Relaxed structures from a DFT study of these cases:
- bis(cyclopentadienyl)cobalt adsorbed on a full inhibitor layer of (dimethylamino)trimethylsilane (bound by SiMe3(NMe2) + H* → SiC3H9* + C2H7N; 2.8 per nm²) on amorphous SiO2 with 4.1 OH per nm²
- the reaction O-H* + CoCp2 → O-Co(C5H5)* + CpH (CoCp2 = bis(cyclopentadienyl)cobalt) at a full inhibitor layer of (dimethylamino)trimethylsilane (bound by SiMe3(NMe2) + H* → SiC3H9* + C2H7N; 2.8 per nm²) on amorphous SiO2 with 4.1 OH per nm²
- the reaction O-[C3H9Si]* + CoCp2 → O-Co(C5H5)* + [C3H9Si]C5H5 (CoCp2 = bis(cyclopentadienyl)cobalt) at a full inhibitor layer of (dimethylamino)trimethylsilane (bound by SiMe3(NMe2) + H* → SiC3H9* + C2H7N; 2.8 per nm²) on amorphous SiO2 with 4.1 OH per nm²
- bis(cyclopentadienyl)cobalt adsorbed on a full inhibitor layer of (dimethylamino)trimethylsilane (bound by SiMe3(NMe2) + H* → SiC3H9* + C2H7N; 2.8 per nm²), less one molecule per cell, on amorphous SiO2 with 4.1 OH per nm²
- the reaction O-H* + CoCp2 → O-Co(C5H5)* + CpH (CoCp2 = bis(cyclopentadienyl)cobalt) at a full inhibitor layer of (dimethylamino)trimethylsilane (bound by SiMe3(NMe2) + H* → SiC3H9* + C2H7N; 2.8 per nm²), less one molecule per cell, on amorphous SiO2 with 4.1 OH per nm²
- the reaction O-[C3H9Si]* + CoCp2 → O-Co(C5H5)* + [C3H9Si]C5H5 (CoCp2 = bis(cyclopentadienyl)cobalt) at a full inhibitor layer of (dimethylamino)trimethylsilane (bound by SiMe3(NMe2) + H* → SiC3H9* + C2H7N; 2.8 per nm²), less one molecule per cell, on amorphous SiO2 with 4.1 OH per nm²

They can include metastable forms and reference structures, such as a clean host or a free molecule. Learned potentials proposed many of the starting structures, and made any amorphous part.

A slab (C22CoH54O60Si33, net moment 1 μB), relaxed in r2SCAN+rVV10 with the first 34 atoms held:
170
Lattice="12.0481 0 0 -0.1842 12.0409 0 0 0 30" pbc="T T F"
H 6.495 8.504 6
H 1.397 2.37 6.221
H 5.891 4.253 6.189
H 11.44 11.547 6.236
O 0.269 11.591 6.618
O 0.771 2.226 6.933
O 8.161 3.645 7.092
H 10.633 4.226 7.212
Si 6.606 3.958 7.436
Si 6.571 8.685 7.449
Si 0.771 0.764 7.654
O 7.192 10.182 7.744
H 2.94 4.14 7.884
Si 9.444 3.98 8.027
O 5.941 2.668 8.148
O 7.549 7.546 8.092
O 5.076 8.57 8.086
O 2.237 0.405 8.21
O 6.488 5.182 8.481
O 9.145 0.083 8.704
O 11.695 0.874 8.784
O 9.067 5.368 8.81
O 3.884 10.753 8.875
O 9.703 2.679 8.951
Si 7.654 6.183 8.968
Si 7.948 10.878 9.001
Si 3.326 0.06 9.346
Si 10.2 1.178 9.301
Si 4.285 9.267 9.312
O 8.806 9.659 9.647
O 2.968 8.441 9.835
O 6.863 11.426 10.101
O 5.329 9.28 10.562
O 2.308 11.819 10.685
Si 2.991 4.311 9.325
O 2.984 5.904 9.462
O 4.464 1.168 9.661
Si 5.342 2.528 9.652
O 4.355 3.751 9.983
O 1.773 3.618 10.141
O 7.375 6.424 10.553
Si 2.833 7.026 10.585
O 6.527 2.665 10.75
O 10.316 1.103 10.913
Si 9.218 9.505 11.217
O 1.387 6.786 11.299
O 10.684 10.096 11.486
O 11.748 3.251 11.584
O 4.134 7.022 11.574
O 9.032 3.204 11.701
Si 1.315 3.334 11.67
Si 7.114 11.492 11.702
O 9.031 7.997 11.751
Si 10.429 2.385 11.917
Si 4.98 8.389 11.903
Si 7.583 2.508 11.96
Si 7.715 7.065 12
Si 2.003 0.331 12.118
O 7.835 0.912 12.1
O 8.231 10.42 12.094
O 2.039 1.966 12.201
O 0.278 11.984 12.348
O 6.424 7.964 12.5
O 1.718 4.592 12.643
O 5.882 11.119 12.674
Si 1.161 6.125 12.777
O 3.966 9.24 12.827
Si 11.374 10.763 12.79
O 8.029 6.035 13.202
O 2.723 11.625 13.241
O 0.296 9.557 13.279
O 10.598 1.931 13.45
O 7.084 2.999 13.42
O 11.745 6.048 13.489
O 1.892 7.254 13.704
H 4.307 3.232 13.945
Si 3.367 10.282 13.905
O 10.304 11.398 13.864
Si 1.122 8.59 14.275
Si 5.908 11.339 14.299
Si 10.089 0.827 14.517
O 6.003 0.882 14.474
H 4.88 4.756 14.625
H 7.064 8.216 14.553
Si 7.123 2.017 14.725
H 1.423 2.215 14.804
C 4.276 3.867 14.834
Si 8.231 6.299 14.828
O 2.32 9.493 14.849
O 8.547 1.238 14.855
O 4.544 10.724 14.892
H 3.239 4.18 14.965
Si 11.361 6.582 15.005
O 9.788 6.764 15.044
O 7.14 10.65 15.054
O 7.285 7.569 15.229
O 0.003 8.045 15.294
H 1.056 11.43 15.269
H 0.37 3.349 15.649
H 3.625 0.932 15.802
C 1.072 2.525 15.792
O 7.945 5.107 15.829
O 10.806 0.969 15.944
O 6.58 2.732 16.061
H 9.391 8.89 16.138
O -0.037 5.673 16.184
H 3.044 6.103 16.236
H 1.934 2.917 16.329
Si 4.944 2.986 16.333
C 0.892 11.523 16.341
H 9.812 10.583 16.357
H 2.586 7.78 16.529
H 0.244 10.695 16.645
Si 0.248 1.098 16.654
C 4.092 1.357 16.69
C 9.192 9.771 16.745
Si 7.437 10.383 16.69
H 5.674 8.609 16.795
H 1.859 11.401 16.827
H 8.851 2.531 16.877
C 2.579 6.778 16.957
H 4.791 0.611 17.071
H 6.288 6.522 17.32
H 10.851 4.204 17.373
C 5.975 9.47 17.387
H 5.14 10.176 17.409
H 8.618 0.444 17.453
H 6.864 0.618 17.477
H 3.322 1.496 17.452
Si 0.885 6.213 17.489
H 8.716 7.526 17.525
Co 8.143 5.013 17.689
C 7.503 11.969 17.661
H 5.064 5.015 17.788
H 3.227 6.808 17.839
H 9.516 9.585 17.771
C 9.116 2.805 17.893
C 4.662 4.01 17.855
H 0.104 8.543 17.859
C 9.991 4.026 17.997
H 3.579 4.098 17.965
H 1.377 3.863 18.215
C 6.849 6.56 18.245
H 9.62 1.932 18.331
C 8.104 7.211 18.353
H 10.956 7.384 18.427
C -0.02 7.588 18.369
H 6.163 9.145 18.412
C 0.078 1.305 18.499
C 7.952 3.241 18.738
C 1.11 4.804 18.695
H 7.488 11.707 18.725
H 11.729 2.262 18.831
H 7.034 2.684 18.825
H 5.038 3.543 18.766
H 11.499 0.506 18.904
H 1.07 1.189 18.946
C 9.645 4.737 19.14
H 0.229 4.619 19.309
H 1.927 5.073 19.371
H 0.356 7.694 19.391
C 8.366 4.268 19.595
H 10.173 5.575 19.567
C 6.248 6.581 19.568
C 8.276 7.593 19.7
H 5.288 6.155 19.822
H 9.14 8.106 20.104
H 7.805 4.693 20.412
C 7.123 7.21 20.433
H 6.976 7.353 21.494

A slab (C17CoH48O60Si33, net moment 1 μB), relaxed in r2SCAN+rVV10 with the first 34 atoms held:
159
Lattice="12.0481 0 0 -0.1842 12.0409 0 0 0 30" pbc="T T F"
H 6.495 8.504 6
H 1.397 2.37 6.221
H 5.891 4.253 6.189
H 11.44 11.547 6.235
O 0.269 11.591 6.618
O 0.771 2.226 6.933
O 8.161 3.645 7.092
H 10.633 4.226 7.212
Si 6.606 3.958 7.436
Si 6.571 8.685 7.449
Si 0.771 0.764 7.654
O 7.192 10.182 7.744
H 2.94 4.14 7.884
Si 9.444 3.98 8.027
O 5.941 2.668 8.148
O 7.549 7.546 8.092
O 5.076 8.57 8.086
O 2.237 0.405 8.21
O 6.488 5.182 8.481
O 9.145 0.083 8.704
O 11.695 0.874 8.784
O 9.067 5.368 8.81
O 3.884 10.753 8.875
O 9.703 2.679 8.951
Si 7.654 6.183 8.968
Si 7.948 10.878 9.001
Si 3.326 0.06 9.346
Si 10.2 1.178 9.301
Si 4.285 9.267 9.312
O 8.806 9.659 9.647
O 2.968 8.441 9.835
O 6.863 11.426 10.101
O 5.329 9.28 10.562
O 2.308 11.819 10.685
Si 3.009 4.307 9.327
O 3.022 5.901 9.469
Si 5.351 2.517 9.648
O 4.468 1.163 9.661
O 4.368 3.741 9.992
O 1.785 3.617 10.137
O 7.339 6.46 10.523
Si 2.842 7.026 10.584
O 6.565 2.637 10.71
O 10.337 1.121 10.911
Si 9.186 9.507 11.224
O 1.39 6.771 11.279
O 10.637 10.127 11.498
O 11.758 3.27 11.584
O 4.123 7.041 11.597
Si 1.326 3.33 11.665
O 9.041 7.989 11.738
Si 7.098 11.506 11.713
O 9.042 3.2 11.761
Si 10.452 2.387 11.935
Si 7.594 2.479 11.941
Si 5.007 8.384 11.918
Si 7.734 7.05 11.969
Si 1.997 0.325 12.116
O 7.916 0.898 12.061
O 8.146 10.363 12.104
O 2.038 1.959 12.198
O 0.272 11.979 12.337
O 6.433 7.897 12.533
O 1.754 4.584 12.635
O 5.864 11.3 12.74
Si 1.169 6.106 12.755
Si 11.365 10.766 12.791
O 4.06 9.262 12.886
O 8.119 5.901 13.018
O 2.71 11.612 13.233
O 0.288 9.551 13.255
O 6.95 2.914 13.357
O 11.749 6.001 13.45
O 10.679 1.91 13.455
O 1.88 7.244 13.686
Si 3.376 10.297 13.924
O 10.318 11.391 13.888
H 4.117 2.859 14.235
Si 1.098 8.574 14.253
H 4.87 4.449 14.398
Si 5.9 11.421 14.382
Si 10.133 0.835 14.53
Si 8.412 5.709 14.62
Si 7.215 2.1 14.745
O 6.069 0.939 14.758
O 8.586 1.243 14.81
H 1.298 2.049 14.75
O 2.309 9.475 14.822
C 4.265 3.699 14.915
H 6.667 7.068 14.87
O 4.501 10.825 14.938
Si 11.349 6.514 14.967
O 9.753 6.581 15.003
H 3.285 4.142 15.109
O 8.616 4.197 15.075
O 7.098 10.597 15.059
O -0.059 8.008 15.231
O 7.145 6.415 15.393
H 0.884 11.217 15.373
C 1.168 2.355 15.793
H 0.632 3.307 15.785
O 10.811 0.941 15.979
O 6.736 2.907 16.115
H 2.995 6.404 16.13
H 9.115 8.467 16.113
H 2.163 2.524 16.198
O -0.029 5.638 16.157
H 9.889 10.043 16.275
C 0.87 11.423 16.441
Si 5.097 3.224 16.508
H 2.366 7.974 16.632
Si 7.456 10.221 16.648
H 4.27 0.872 16.712
Si 0.25 1.021 16.701
C 9.11 9.395 16.683
H 6.037 8.178 16.8
H 1.905 11.385 16.788
Co 8.228 3.912 16.897
C 2.49 6.936 16.939
H 0.318 10.613 16.927
H 8.556 0.373 17.288
H 10.908 3.81 17.313
H 5.482 5.545 17.304
C 6.117 9.123 17.339
H 5.143 9.618 17.309
C 4.41 1.725 17.376
Si 0.876 6.171 17.473
H 6.816 0.345 17.569
H 9.648 6.18 17.556
C 7.546 11.795 17.64
C 5.002 4.645 17.69
H 9.376 9.158 17.718
H 3.451 1.968 17.842
H 3.937 4.855 17.817
H 3.167 6.95 17.797
H 11.598 8.241 17.826
C 9.995 3.974 17.861
H 1.637 3.852 18.043
C 9.314 5.242 17.969
H 5.083 1.427 18.185
H 6.341 8.884 18.383
C 0.075 1.268 18.536
H 9.408 1.936 18.544
C 9.201 2.99 18.485
C -0.052 7.45 18.464
C 1.223 4.709 18.576
H 5.404 4.414 18.675
C 8.102 5.033 18.667
H 7.716 11.564 18.696
H 11.495 0.473 18.949
H 11.714 2.223 18.85
C 8.002 3.636 18.925
H 7.355 5.781 18.878
H 1.064 1.162 18.992
H 11.177 7.026 19.047
H 0.325 4.379 19.099
H 0.646 7.916 19.166
H 1.95 5.012 19.335
H 7.163 3.132 19.382

A slab (C19CoH46O60Si32, net moment 1 μB), relaxed in r2SCAN+rVV10 with the first 34 atoms held:
158
Lattice="12.0481 0 0 -0.1842 12.0409 0 0 0 27.5" pbc="T T F"
H 6.495 8.504 6
H 1.397 2.37 6.221
H 5.891 4.253 6.189
H 11.44 11.547 6.235
O 0.269 11.591 6.618
O 0.771 2.226 6.933
O 8.161 3.645 7.092
H 10.633 4.226 7.212
Si 6.606 3.958 7.436
Si 6.571 8.685 7.449
Si 0.771 0.764 7.654
O 7.192 10.182 7.743
H 2.94 4.14 7.884
Si 9.444 3.98 8.027
O 5.941 2.668 8.148
O 7.549 7.546 8.092
O 5.076 8.57 8.086
O 2.237 0.405 8.21
O 6.488 5.182 8.481
O 9.145 0.083 8.704
O 11.695 0.874 8.784
O 9.067 5.368 8.81
O 3.884 10.753 8.875
O 9.703 2.679 8.951
Si 7.654 6.183 8.968
Si 7.948 10.878 9
Si 3.326 0.06 9.347
Si 10.2 1.178 9.301
Si 4.285 9.267 9.312
O 8.806 9.659 9.647
O 2.968 8.441 9.835
O 6.863 11.426 10.101
O 5.329 9.28 10.562
O 2.308 11.819 10.685
Si 3.014 4.304 9.327
O 3.045 5.899 9.451
O 4.472 1.16 9.661
Si 5.356 2.515 9.656
O 4.373 3.739 9.991
O 1.794 3.62 10.147
O 7.284 6.455 10.513
Si 2.861 7.019 10.569
O 6.541 2.635 10.761
O 10.336 1.098 10.907
Si 9.212 9.478 11.213
O 1.416 6.776 11.259
O 10.69 10.016 11.509
O 11.737 3.273 11.553
O 4.139 7.038 11.585
O 9.04 3.184 11.744
Si 1.304 3.328 11.667
O 9.006 7.96 11.701
Si 7.113 11.472 11.72
Si 10.45 2.372 11.916
Si 7.666 7.08 11.939
Si 4.969 8.408 11.92
Si 7.601 2.459 11.966
Si 1.993 0.296 12.128
O 7.899 0.876 12.073
O 8.201 10.365 12.093
O 1.972 1.931 12.194
O 0.307 11.837 12.372
O 6.41 7.969 12.53
O 1.712 4.584 12.642
Si 1.18 6.131 12.736
Si 11.384 10.64 12.833
O 5.915 11.211 12.784
O 3.987 9.258 12.877
O 7.971 5.948 13.04
O 11.716 6.139 13.315
O 2.739 11.626 13.255
O 10.686 1.879 13.425
O 7.075 2.867 13.444
O 0.194 9.398 13.414
O 1.94 7.219 13.691
O 10.311 11.319 13.863
Si 3.345 10.286 13.955
Si 1.13 8.477 14.373
Si 5.926 11.314 14.429
Si 10.217 0.767 14.502
H 4.309 3.47 14.551
H 5.256 4.959 14.638
Si 8.33 6.173 14.614
O 9.696 7.042 14.703
O 6.091 0.84 14.81
O 8.669 1.143 14.839
H 1.85 1.783 14.826
Si 7.263 1.943 14.78
Si 11.226 6.539 14.84
H 6.643 7.606 14.804
O 2.267 9.505 14.884
O 4.514 10.736 14.957
H 0.85 3.213 15.147
C 4.643 4.267 15.221
O 7.112 10.511 15.151
O 7.096 6.941 15.335
O 8.692 4.809 15.395
O 0.104 7.761 15.399
H 3.754 4.814 15.548
C 1.403 2.393 15.613
H 8.021 4.166 15.71
O 11.354 5.274 15.837
O 11.034 0.89 15.865
H 10.519 4.779 15.881
O 7.022 2.913 16.058
H 2.226 2.835 16.179
H 9.339 8.692 16.295
H 9.972 10.329 16.455
H 1.332 11.283 16.543
Si 0.303 1.398 16.731
Si 5.592 3.592 16.672
Si 7.52 10.303 16.772
H 4.336 1.457 16.93
H 3.901 7.107 16.881
C 9.24 9.622 16.852
H 8.41 0.593 17.345
H 2.156 5.076 17.284
H 6.369 8.142 17.253
H 5.243 9.506 17.3
H 6.811 5.63 17.385
C 2.94 7.163 17.371
C 0.983 11.917 17.362
H 6.669 0.381 17.57
C 4.629 2.284 17.58
C 2.04 6.106 17.589
C 6.255 9.182 17.559
C 7.456 11.935 17.673
H 11.259 3.356 17.78
C 6.138 4.911 17.852
H 9.504 9.423 17.894
H 2.039 0.143 17.966
H 3.718 2.73 17.993
C 2.382 8.34 17.986
H 2.845 9.315 18.002
H 0.317 11.313 17.983
C 11.731 2.44 18.142
H 5.262 5.463 18.202
C 0.921 6.625 18.329
H 5.202 1.882 18.419
C 1.096 8.02 18.496
H 0.066 6.047 18.643
H 6.346 9.226 18.648
H 11.003 1.896 18.75
H 6.636 4.48 18.724
H 7.611 11.744 18.739
H 0.508 2.736 18.796
H 0.427 8.694 19.007
Co 2.629 6.906 19.446
H 5.409 6.957 20.038
H 4.145 4.58 20.165
C 3.784 5.522 20.548
C 4.442 6.765 20.476
C 2.499 5.752 21.142
C 3.587 7.756 21.08
H 3.816 8.807 21.169
H 1.741 5.001 21.305
C 2.421 7.116 21.552
H 1.579 7.588 22.032

A slab (C19CoH46O60Si32, net moment 1 μB), relaxed in r2SCAN+rVV10 with the first 34 atoms held:
158
Lattice="12.0481 0 0 -0.1842 12.0409 0 0 0 27.5" pbc="T T F"
H 6.495 8.504 6
H 1.397 2.37 6.221
H 5.891 4.253 6.189
H 11.44 11.547 6.235
O 0.269 11.591 6.618
O 0.771 2.226 6.933
O 8.161 3.645 7.092
H 10.633 4.226 7.212
Si 6.606 3.958 7.436
Si 6.571 8.685 7.449
Si 0.771 0.764 7.654
O 7.192 10.182 7.743
H 2.94 4.14 7.884
Si 9.444 3.98 8.027
O 5.941 2.668 8.148
O 7.549 7.546 8.092
O 5.076 8.57 8.086
O 2.237 0.405 8.21
O 6.488 5.182 8.481
O 9.145 0.083 8.704
O 11.695 0.874 8.784
O 9.067 5.368 8.81
O 3.884 10.753 8.875
O 9.703 2.679 8.951
Si 7.654 6.183 8.968
Si 7.948 10.878 9
Si 3.326 0.06 9.347
Si 10.2 1.178 9.301
Si 4.285 9.267 9.312
O 8.806 9.659 9.647
O 2.968 8.441 9.835
O 6.863 11.426 10.101
O 5.329 9.28 10.562
O 2.308 11.819 10.685
Si 3.016 4.301 9.328
O 3.048 5.897 9.45
O 4.472 1.16 9.661
Si 5.359 2.513 9.658
O 4.376 3.738 9.992
O 1.799 3.618 10.152
O 7.284 6.452 10.514
Si 2.866 7.018 10.566
O 6.543 2.634 10.763
O 10.337 1.095 10.907
Si 9.211 9.473 11.21
O 1.42 6.775 11.255
O 10.694 10.002 11.493
O 11.738 3.27 11.555
O 4.142 7.038 11.583
O 9.044 3.181 11.747
Si 1.305 3.324 11.671
O 9.004 7.955 11.702
Si 7.114 11.471 11.72
Si 10.453 2.367 11.918
Si 7.664 7.077 11.942
Si 4.97 8.408 11.921
Si 7.604 2.457 11.97
Si 1.992 0.294 12.129
O 7.902 0.874 12.073
O 8.203 10.363 12.09
O 1.97 1.928 12.205
O 0.305 11.833 12.361
O 6.409 7.968 12.531
O 1.707 4.582 12.645
Si 1.183 6.131 12.729
Si 11.383 10.634 12.814
O 5.915 11.211 12.782
O 3.985 9.256 12.879
O 7.968 5.948 13.047
O 11.716 6.155 13.302
O 2.731 11.619 13.259
O 10.696 1.868 13.424
O 7.084 2.867 13.448
O 0.2 9.395 13.398
O 1.945 7.213 13.691
O 10.298 11.3 13.834
Si 3.348 10.286 13.959
Si 1.135 8.48 14.355
Si 5.928 11.319 14.429
Si 10.222 0.743 14.489
Si 8.332 6.172 14.62
H 4.289 3.503 14.669
H 5.265 4.976 14.745
O 9.696 7.051 14.696
O 6.099 0.845 14.809
O 8.681 1.136 14.834
Si 7.276 1.942 14.785
Si 11.225 6.554 14.824
H 6.631 7.586 14.823
O 2.269 9.498 14.891
O 4.515 10.742 14.956
H 1.898 1.836 15.08
O 7.115 10.516 15.147
H 0.8 3.226 15.17
C 4.662 4.283 15.338
O 8.714 4.811 15.396
O 7.106 6.936 15.354
O 0.119 7.764 15.398
H 8.048 4.163 15.716
H 3.801 4.837 15.72
O 11.066 0.814 15.837
C 1.335 2.48 15.762
O 11.368 5.295 15.827
H 10.54 4.787 15.87
O 7.06 2.907 16.067
H 2.061 3.013 16.38
H 9.254 8.583 16.375
H 9.947 10.205 16.389
Si 5.643 3.567 16.746
Si 0.17 1.488 16.817
Si 7.514 10.304 16.77
H 4.404 1.416 16.941
H 1.583 5.384 16.916
H 3.017 7.68 16.859
C 9.203 9.557 16.859
H 1.346 11.461 16.919
H 6.104 8.265 17.114
H 8.544 0.541 17.351
H 6.788 0.453 17.543
H 6.779 5.649 17.467
H 5.229 9.748 17.526
C 4.692 2.226 17.615
H 10.719 3.31 17.596
C 6.202 9.251 17.568
C 1.059 0.082 17.651
C 2.199 5.766 17.718
C 2.959 6.987 17.685
C 7.536 11.94 17.664
H 0.135 9.1 17.761
H 9.489 9.431 17.907
H 3.781 2.667 18.028
C 6.246 4.831 17.955
H 10.964 6.721 18.036
C 11.325 2.535 18.071
H 1.847 0.453 18.312
H 0.187 11.524 18.252
H 5.256 1.804 18.45
H 5.395 5.265 18.487
H 6.454 9.102 18.622
H 10.658 1.917 18.678
H -0.028 3.042 18.745
H 6.91 4.373 18.693
C 0.089 8.526 18.673
H 7.657 11.74 18.733
C 11.492 7.247 18.818
C 2.41 5.134 18.976
C 3.538 7.162 18.956
Co 1.459 7.021 19.162
H 1.969 4.207 19.31
H 4.133 8.003 19.275
C 3.162 6.036 19.772
C 0.7 8.842 19.899
H 1.307 9.709 20.108
C 11.643 6.813 20.159
H 11.278 5.888 20.577
H 3.448 5.889 20.803
C 0.448 7.75 20.802
H 0.81 7.684 21.818

A slab (C19CoH46O60Si32, net moment 1 μB), relaxed in r2SCAN+rVV10 with the first 34 atoms held:
158
Lattice="12.0481 0 0 -0.1842 12.0409 0 0 0 27.5" pbc="T T F"
H 6.495 8.504 6
H 1.397 2.37 6.221
H 5.891 4.253 6.189
H 11.44 11.547 6.235
O 0.269 11.591 6.618
O 0.771 2.226 6.933
O 8.161 3.645 7.092
H 10.633 4.226 7.212
Si 6.606 3.958 7.436
Si 6.571 8.685 7.449
Si 0.771 0.764 7.654
O 7.192 10.182 7.743
H 2.94 4.14 7.884
Si 9.444 3.98 8.027
O 5.941 2.668 8.148
O 7.549 7.546 8.092
O 5.076 8.57 8.086
O 2.237 0.405 8.21
O 6.488 5.182 8.481
O 9.145 0.083 8.704
O 11.695 0.874 8.784
O 9.067 5.368 8.81
O 3.884 10.753 8.875
O 9.703 2.679 8.951
Si 7.654 6.183 8.968
Si 7.948 10.878 9
Si 3.326 0.06 9.347
Si 10.2 1.178 9.301
Si 4.285 9.267 9.312
O 8.806 9.659 9.647
O 2.968 8.441 9.835
O 6.863 11.426 10.101
O 5.329 9.28 10.562
O 2.308 11.819 10.685
Si 3.015 4.301 9.327
O 3.043 5.898 9.448
O 4.472 1.16 9.661
Si 5.358 2.514 9.658
O 4.375 3.739 9.994
O 1.797 3.615 10.149
O 7.285 6.454 10.514
Si 2.865 7.018 10.565
O 6.543 2.636 10.761
O 10.336 1.096 10.907
Si 9.209 9.476 11.212
O 1.419 6.776 11.256
O 10.69 10.009 11.503
O 11.737 3.272 11.553
O 4.142 7.036 11.582
O 9.042 3.183 11.748
Si 1.305 3.322 11.668
O 9.006 7.957 11.704
Si 7.111 11.473 11.72
Si 10.452 2.37 11.917
Si 7.666 7.077 11.943
Si 4.97 8.406 11.919
Si 7.601 2.459 11.969
Si 1.993 0.292 12.13
O 7.898 0.876 12.073
O 8.199 10.363 12.092
O 1.97 1.927 12.203
O 0.308 11.83 12.367
O 6.409 7.966 12.532
O 1.711 4.579 12.643
Si 1.185 6.127 12.729
Si 11.381 10.637 12.826
O 5.912 11.212 12.782
O 3.983 9.252 12.877
O 7.972 5.947 13.045
O 11.719 6.145 13.306
O 2.733 11.616 13.259
O 10.696 1.873 13.423
O 7.071 2.869 13.444
O 0.192 9.393 13.41
O 1.946 7.212 13.687
O 10.307 11.31 13.854
Si 3.349 10.282 13.958
Si 1.133 8.474 14.358
Si 5.927 11.32 14.429
Si 10.218 0.758 14.496
Si 8.336 6.163 14.62
H 4.286 3.512 14.683
O 9.701 7.04 14.701
O 6.091 0.845 14.811
O 8.672 1.14 14.826
Si 7.266 1.945 14.782
H 5.252 4.992 14.774
Si 11.229 6.54 14.829
H 6.631 7.571 14.827
O 2.27 9.492 14.889
H 1.919 1.78 15.003
O 4.516 10.735 14.957
O 7.118 10.521 15.144
H 0.869 3.196 15.198
C 4.654 4.289 15.359
O 8.715 4.797 15.388
O 7.111 6.925 15.356
O 0.123 7.751 15.402
C 1.401 2.406 15.734
H 8.046 4.155 15.715
H 3.789 4.832 15.747
O 11.368 5.28 15.832
O 11.043 0.864 15.853
H 10.54 4.77 15.87
O 7.054 2.907 16.066
H 2.166 2.888 16.349
H 9.296 8.63 16.318
H 9.967 10.258 16.422
H 1.28 11.297 16.732
Si 0.242 1.415 16.796
Si 5.644 3.568 16.759
H 2.99 7.6 16.839
C 9.224 9.578 16.847
Si 7.527 10.31 16.765
H 4.403 1.418 16.974
H 1.538 5.318 16.966
H 6.161 8.245 17.133
H 8.526 0.563 17.335
H 6.774 5.656 17.472
H 5.243 9.717 17.489
C 0.901 11.961 17.513
H 6.776 0.44 17.556
C 4.701 2.229 17.642
C 6.226 9.244 17.565
C 2.936 6.929 17.684
H 0.093 8.999 17.699
C 7.536 11.945 17.662
H 11.208 3.424 17.791
C 2.168 5.711 17.751
H 9.494 9.406 17.893
C 6.263 4.828 17.966
H 1.935 0.213 18.136
H 3.796 2.673 18.068
H 0.211 11.388 18.138
C 11.541 2.448 18.153
H 10.915 6.66 18.174
H 5.277 1.81 18.47
H 5.423 5.248 18.524
H 10.684 1.934 18.595
C 0.085 8.487 18.648
H 6.459 9.127 18.628
H 6.951 4.369 18.68
H 7.68 11.747 18.729
C 3.552 7.122 18.934
C 11.473 7.23 18.902
H 0.216 2.628 18.952
C 2.382 5.115 19.022
Co 1.466 7.024 19.174
H 4.169 7.959 19.221
H 1.925 4.21 19.388
C 3.159 6.031 19.784
C 0.73 8.892 19.833
H 1.344 9.77 19.959
C 11.695 6.874 20.25
H 11.354 5.976 20.741
H 3.453 5.905 20.816
C 0.528 7.854 20.801
H 0.931 7.845 21.804

A slab (C9H36O60Si32), relaxed in r2SCAN+rVV10 with the first 34 atoms held:
137
Lattice="12.0481 0 0 -0.1842 12.0409 0 0 0 27.5" pbc="T T F"
H 6.495 8.504 6
H 1.397 2.37 6.221
H 5.891 4.253 6.189
H 11.44 11.547 6.235
O 0.269 11.591 6.618
O 0.771 2.226 6.933
O 8.161 3.645 7.092
H 10.633 4.226 7.212
Si 6.606 3.958 7.436
Si 6.571 8.685 7.449
Si 0.771 0.764 7.654
O 7.192 10.182 7.743
H 2.94 4.14 7.884
Si 9.444 3.98 8.027
O 5.941 2.668 8.148
O 7.549 7.546 8.092
O 5.076 8.57 8.086
O 2.237 0.405 8.21
O 6.488 5.182 8.481
O 9.145 0.083 8.704
O 11.695 0.874 8.784
O 9.067 5.368 8.81
O 3.884 10.753 8.875
O 9.703 2.679 8.951
Si 7.654 6.183 8.968
Si 7.948 10.878 9
Si 3.326 0.06 9.347
Si 10.2 1.178 9.301
Si 4.285 9.267 9.312
O 8.806 9.659 9.647
O 2.968 8.441 9.835
O 6.863 11.426 10.101
O 5.329 9.28 10.562
O 2.308 11.819 10.685
Si 3.013 4.302 9.327
O 3.041 5.898 9.452
O 4.471 1.16 9.661
Si 5.356 2.515 9.656
O 4.373 3.74 9.991
O 1.796 3.616 10.149
O 7.289 6.453 10.515
Si 2.86 7.019 10.569
O 6.542 2.638 10.759
O 10.337 1.099 10.907
Si 9.212 9.479 11.212
O 1.414 6.774 11.259
O 10.692 10.014 11.502
O 11.738 3.275 11.556
O 4.138 7.038 11.584
O 9.042 3.186 11.745
Si 1.306 3.325 11.669
O 9.007 7.962 11.704
Si 7.114 11.476 11.719
Si 10.451 2.374 11.916
Si 7.671 7.078 11.943
Si 4.971 8.406 11.919
Si 7.601 2.463 11.965
Si 1.994 0.294 12.13
O 7.899 0.88 12.072
O 8.203 10.368 12.091
O 1.97 1.929 12.201
O 0.309 11.832 12.373
O 6.41 7.962 12.531
O 1.717 4.582 12.642
Si 1.185 6.129 12.736
Si 11.379 10.64 12.827
O 5.915 11.216 12.781
O 3.991 9.257 12.878
O 7.986 5.95 13.045
O 11.727 6.134 13.333
O 2.741 11.623 13.256
O 10.689 1.877 13.424
O 7.07 2.877 13.44
O 0.183 9.395 13.417
O 1.946 7.223 13.685
O 10.299 11.316 13.848
Si 3.352 10.287 13.955
Si 1.133 8.482 14.363
Si 5.928 11.325 14.427
Si 10.209 0.762 14.493
Si 8.352 6.158 14.62
H 4.244 3.521 14.672
O 9.714 7.035 14.717
O 6.084 0.853 14.804
O 8.664 1.151 14.828
Si 7.259 1.952 14.776
H 5.201 5.003 14.782
H 6.629 7.543 14.817
H 1.891 1.801 14.937
Si 11.244 6.539 14.86
O 2.27 9.505 14.882
O 4.519 10.741 14.956
O 7.122 10.535 15.146
H 0.81 3.187 15.172
C 4.61 4.289 15.359
O 8.725 4.788 15.386
O 7.116 6.908 15.355
O 0.134 7.76 15.415
C 1.373 2.405 15.685
H 8.047 4.16 15.713
H 3.738 4.82 15.749
O 11.024 0.861 15.856
H 10.57 4.777 15.925
O 11.39 5.293 15.875
O 7.028 2.917 16.059
H 2.137 2.901 16.288
H 9.284 8.623 16.324
H 9.971 10.245 16.383
H 1.336 11.288 16.556
Si 5.612 3.555 16.743
Si 0.265 1.373 16.762
C 9.23 9.582 16.835
Si 7.534 10.318 16.765
H 4.405 1.39 16.935
H 6.187 8.251 17.111
H 8.55 0.559 17.351
C 0.96 11.898 17.381
H 6.794 0.46 17.535
H 6.734 5.64 17.471
H 5.25 9.706 17.483
C 4.677 2.202 17.613
C 6.237 9.243 17.559
C 7.544 11.953 17.663
H 11.135 3.276 17.827
H 9.517 9.428 17.88
H 2.001 0.128 18.005
H 3.753 2.616 18.028
C 6.198 4.825 17.96
H 0.295 11.27 17.98
C 11.622 2.364 18.177
H 5.247 1.786 18.445
H 5.347 5.263 18.488
H 6.464 9.117 18.622
H 10.89 1.78 18.741
H 6.856 4.373 18.706
H 7.661 11.757 18.733
H 0.365 2.663 18.869
